Relaxed surfaces of ThPd3 (P63/mmc)

Miller indices refer to the conventional cell with roughly a = 5.8 Å, c = 5.0 Å. A slab's termination, or an adsorbate's site, needn't be the most stable one. Unless it was free, the lattice is the bulk crystal's, which may come from another functional.

A (0001) slab (12 Pd and 4 Th atoms), relaxed in RPBE:
16
Lattice="5.9225 0 0 -2.9612 5.129 0 0 0 23.254" pbc="T T F"
Pd 0 1.727 7.908
Th 2.961 1.71 7.908
Pd -1.465 4.265 7.908
Pd 1.465 4.265 7.908
Pd 1.442 0.832 10.364
Pd 4.481 0.832 10.364
Th 0 3.419 10.352
Pd 2.961 3.464 10.364
Pd 0 1.665 12.89
Th 2.961 1.71 12.902
Pd -1.519 4.297 12.89
Pd 1.519 4.297 12.89
Pd 1.496 0.864 15.346
Pd 4.426 0.864 15.346
Th 0 3.419 15.347
Pd 2.961 3.402 15.346

A (0001) slab with C added as an adsorbate (1 C, 12 Pd and 4 Th atoms), relaxed in RPBE with the first 8 atoms held:
17
Lattice="5.9225 0 0 -2.9612 5.129 0 0 0 23.254" pbc="T T F"
Pd 0 1.727 6.658
Th 2.961 1.71 6.658
Pd -1.465 4.265 6.658
Pd 1.465 4.265 6.658
Pd 1.442 0.832 9.114
Pd 4.481 0.832 9.114
Th 0 3.419 9.102
Pd 2.961 3.464 9.114
Th 2.961 1.71 11.638
Pd 0 1.679 11.693
Pd -1.507 4.29 11.693
Pd 1.507 4.29 11.693
Pd 1.377 0.795 14.15
Pd 4.545 0.795 14.15
Pd 2.961 3.539 14.15
Th 0 3.419 14.225
C 2.961 1.71 14.878

A (0001) slab with CH3 added as an adsorbate (1 C, 3 H, 12 Pd and 4 Th atoms), relaxed in RPBE with the first 8 atoms held:
20
Lattice="5.9225 0 0 -2.9612 5.129 0 0 0 23.254" pbc="T T F"
Pd 0 1.727 6.658
Th 2.961 1.71 6.658
Pd -1.465 4.265 6.658
Pd 1.465 4.265 6.658
Pd 1.442 0.832 9.114
Pd 4.481 0.832 9.114
Th 0 3.419 9.102
Pd 2.961 3.464 9.114
Pd 0.009 1.674 11.631
Th 2.967 1.718 11.63
Pd -1.554 4.285 11.684
Pd 1.507 4.286 11.659
Pd 1.54 0.856 14.028
Pd 4.505 0.928 14.028
Th 0.034 3.441 14.169
Pd 2.972 3.522 14.213
C 2.053 3.413 16.241
H 1.445 2.516 16.469
H 1.496 4.321 16.538
H 2.926 3.353 16.903

A (0001) slab with CH3 added as an adsorbate (1 C, 3 H, 12 Pd and 4 Th atoms), relaxed in RPBE with the first 8 atoms held:
20
Lattice="5.9225 0 0 -2.9612 5.129 0 0 0 23.254" pbc="T T F"
Pd 0 1.727 6.658
Th 2.961 1.71 6.658
Pd -1.465 4.265 6.658
Pd 1.465 4.265 6.658
Pd 1.442 0.832 9.114
Pd 4.481 0.832 9.114
Th 0 3.419 9.102
Pd 2.961 3.464 9.114
Pd -0.002 1.674 11.622
Th 2.96 1.708 11.631
Pd -1.512 4.29 11.622
Pd 1.51 4.29 11.622
Pd 1.483 0.856 14.016
Pd 4.435 0.855 14.016
Pd 2.959 3.413 14.016
Th -0.002 3.418 14.491
C -0.028 3.399 16.929
H -0.096 2.366 17.317
H 0.888 3.855 17.35
H -0.895 3.962 17.323
